Relaxed structures: Pm-3m CoAl(100) on Ia-3 Dy2O3(110)

19 cells of CoAl(100) on 2 of Dy2O3(110), with [013] along [1-1-1]; the film is strained by +3.4% and +1.4% in the plane and −0.9% along its normal. The learned potential PET-MAD placed the film on the substrate, for up to three pairs of terminations. DFT then relaxed up to 6 Å on each side of the interface, with the rest of the substrate held and the rest of the film rigid, and the same atoms of each slab alone.

The strained slab of Pm-3m CoAl(100) alone (95 Al and 95 Co atoms), relaxed in r2SCAN+rVV10:
190
Lattice="9.1537 0 0 3.0512 17.2604 0 0 0 25.6" pbc="T T F"
Al 7.962 0.431 6.643
Al 5.232 1.339 6.643
Al 2.502 2.247 6.643
Al 8.925 3.156 6.643
Al 6.195 4.064 6.643
Al 3.465 4.973 6.643
Al 9.889 5.881 6.643
Al 7.159 6.79 6.643
Al 4.429 7.698 6.643
Al 1.699 8.607 6.643
Al 8.122 9.515 6.643
Al 5.392 10.424 6.643
Al 2.662 11.332 6.642
Al 9.086 12.24 6.642
Al 6.356 13.149 6.642
Al 3.626 14.057 6.643
Al 10.049 14.966 6.644
Al 7.319 15.874 6.643
Al 4.589 16.782 6.643
Co 3.385 0.431 7.898
Co 0.655 1.339 7.898
Co 7.079 2.247 7.898
Co 4.348 3.156 7.898
Co 1.619 4.064 7.898
Co 8.042 4.973 7.898
Co 5.312 5.881 7.898
Co 2.582 6.79 7.898
Co 9.006 7.698 7.898
Co 6.276 8.607 7.898
Co 3.545 9.515 7.898
Co 9.969 10.423 7.898
Co 7.239 11.332 7.898
Co 4.509 12.24 7.898
Co 10.933 13.149 7.898
Co 8.203 14.057 7.898
Co 5.473 14.965 7.898
Co 11.896 15.874 7.898
Co 9.166 16.783 7.898
Al 7.962 0.43 9.36
Al 5.232 1.339 9.36
Al 2.502 2.247 9.36
Al 8.925 3.156 9.36
Al 6.195 4.064 9.36
Al 3.465 4.973 9.36
Al 9.889 5.881 9.36
Al 7.159 6.79 9.36
Al 4.429 7.698 9.36
Al 1.699 8.606 9.36
Al 8.122 9.515 9.36
Al 5.392 10.423 9.36
Al 2.662 11.332 9.36
Al 9.086 12.24 9.36
Al 6.356 13.149 9.36
Al 3.626 14.057 9.36
Al 10.049 14.965 9.36
Al 7.319 15.874 9.36
Al 4.589 16.782 9.36
Co 3.385 0.43 10.741
Co 0.655 1.339 10.74
Co 7.079 2.247 10.74
Co 4.348 3.155 10.741
Co 1.618 4.064 10.74
Co 8.042 4.972 10.74
Co 5.312 5.881 10.74
Co 2.582 6.789 10.74
Co 9.006 7.698 10.74
Co 6.276 8.606 10.741
Co 3.545 9.515 10.741
Co 9.969 10.423 10.741
Co 7.239 11.332 10.741
Co 4.509 12.24 10.741
Co 10.933 13.148 10.74
Co 8.203 14.057 10.741
Co 5.473 14.965 10.741
Co 11.896 15.874 10.74
Co 9.166 16.782 10.74
Al 7.962 0.43 12.128
Al 5.232 1.338 12.128
Al 2.502 2.247 12.128
Al 8.925 3.155 12.128
Al 6.195 4.064 12.128
Al 3.465 4.972 12.128
Al 9.889 5.881 12.128
Al 7.159 6.789 12.128
Al 4.429 7.698 12.128
Al 1.699 8.606 12.128
Al 8.122 9.514 12.128
Al 5.392 10.423 12.128
Al 2.662 11.331 12.128
Al 9.086 12.24 12.128
Al 6.356 13.148 12.128
Al 3.626 14.057 12.128
Al 10.049 14.965 12.128
Al 7.319 15.874 12.128
Al 4.589 16.782 12.128
Co 3.385 0.43 13.523
Co 0.655 1.338 13.523
Co 7.078 2.247 13.523
Co 4.348 3.155 13.523
Co 1.618 4.064 13.523
Co 8.042 4.972 13.523
Co 5.312 5.881 13.523
Co 2.582 6.789 13.523
Co 9.005 7.698 13.523
Co 6.276 8.606 13.523
Co 3.545 9.514 13.523
Co 9.969 10.423 13.523
Co 7.239 11.331 13.523
Co 4.509 12.24 13.523
Co 10.933 13.148 13.523
Co 8.203 14.057 13.523
Co 5.473 14.965 13.523
Co 11.896 15.874 13.523
Co 9.166 16.782 13.523
Al 7.961 0.43 14.911
Al 5.231 1.339 14.911
Al 2.501 2.247 14.911
Al 8.924 3.156 14.911
Al 6.194 4.064 14.911
Al 3.464 4.973 14.911
Al 9.888 5.881 14.911
Al 7.158 6.79 14.911
Al 4.428 7.698 14.911
Al 1.698 8.606 14.911
Al 8.121 9.515 14.911
Al 5.391 10.423 14.911
Al 2.661 11.332 14.911
Al 9.085 12.24 14.911
Al 6.355 13.149 14.911
Al 3.625 14.057 14.911
Al 10.048 14.966 14.911
Al 7.318 15.874 14.911
Al 4.588 16.782 14.911
Co 3.385 0.431 16.277
Co 0.655 1.339 16.277
Co 7.078 2.248 16.277
Co 4.348 3.156 16.277
Co 1.618 4.065 16.277
Co 8.042 4.973 16.277
Co 5.312 5.881 16.277
Co 2.582 6.79 16.277
Co 9.005 7.698 16.277
Co 6.276 8.607 16.277
Co 3.545 9.515 16.277
Co 9.969 10.424 16.277
Co 7.239 11.332 16.277
Co 4.509 12.241 16.277
Co 10.933 13.149 16.277
Co 8.203 14.057 16.277
Co 5.473 14.966 16.277
Co 11.896 15.874 16.277
Co 9.166 16.783 16.277
Al 7.96 0.431 17.722
Al 5.23 1.339 17.722
Al 2.5 2.248 17.722
Al 8.924 3.156 17.722
Al 6.194 4.065 17.722
Al 3.464 4.973 17.722
Al 9.887 5.882 17.722
Al 7.157 6.79 17.722
Al 4.427 7.699 17.722
Al 1.697 8.607 17.722
Al 8.121 9.515 17.722
Al 5.391 10.424 17.722
Al 2.661 11.332 17.722
Al 9.084 12.241 17.722
Al 6.354 13.149 17.722
Al 3.624 14.058 17.722
Al 10.048 14.966 17.722
Al 7.318 15.875 17.722
Al 4.588 16.783 17.722
Co 3.383 0.431 18.959
Co 0.653 1.339 18.959
Co 7.077 2.247 18.959
Co 4.347 3.156 18.959
Co 1.617 4.064 18.959
Co 8.04 4.973 18.959
Co 5.31 5.881 18.959
Co 2.58 6.79 18.959
Co 9.004 7.698 18.959
Co 6.274 8.607 18.959
Co 3.544 9.515 18.959
Co 9.967 10.423 18.959
Co 7.237 11.332 18.959
Co 4.507 12.24 18.959
Co 10.931 13.149 18.959
Co 8.201 14.057 18.959
Co 5.471 14.966 18.959
Co 11.894 15.874 18.959
Co 9.164 16.782 18.959
